Relaxed structures from a DFT study of gaseous ZnCl(NH2); name: amidochlorozinc

They can include metastable forms and fragments. An ion may have rearranged or come apart. Learned potentials proposed many of the starting structures.

The neutral form of ZnCl(NH2) (1 Cl, 2 H, 1 N and 1 Zn atoms, singlet), relaxed in ωB97X-D3(BJ):
5
pbc="F F F"
Zn -0.649 0.556 -0.131
Cl -2.292 1.837 -0.333
N 0.815 -0.507 -0.053
H 0.687 -1.496 -0.216
H 1.439 -0.39 0.732

The cation of ZnCl(NH2) (1 Cl, 2 H, 1 N and 1 Zn atoms, charge +1, doublet), relaxed in ωB97X-D3(BJ):
5
pbc="F F F"
Zn -0.806 0.537 -0.216
Cl -2.462 1.644 -0.656
N 0.772 -0.516 0.207
H 0.972 -1.447 -0.171
H 1.524 -0.218 0.835

The anion of ZnCl(NH2) (1 Cl, 2 H, 1 N and 1 Zn atoms, charge -1, doublet), relaxed in ωB97X-D3(BJ):
5
pbc="F F F"
Zn -1.188 -0.093 0.187
Cl -1.665 2.117 -0.267
N 0.614 -0.667 -0.191
H 0.944 -1.441 0.374
H 1.294 0.083 -0.103
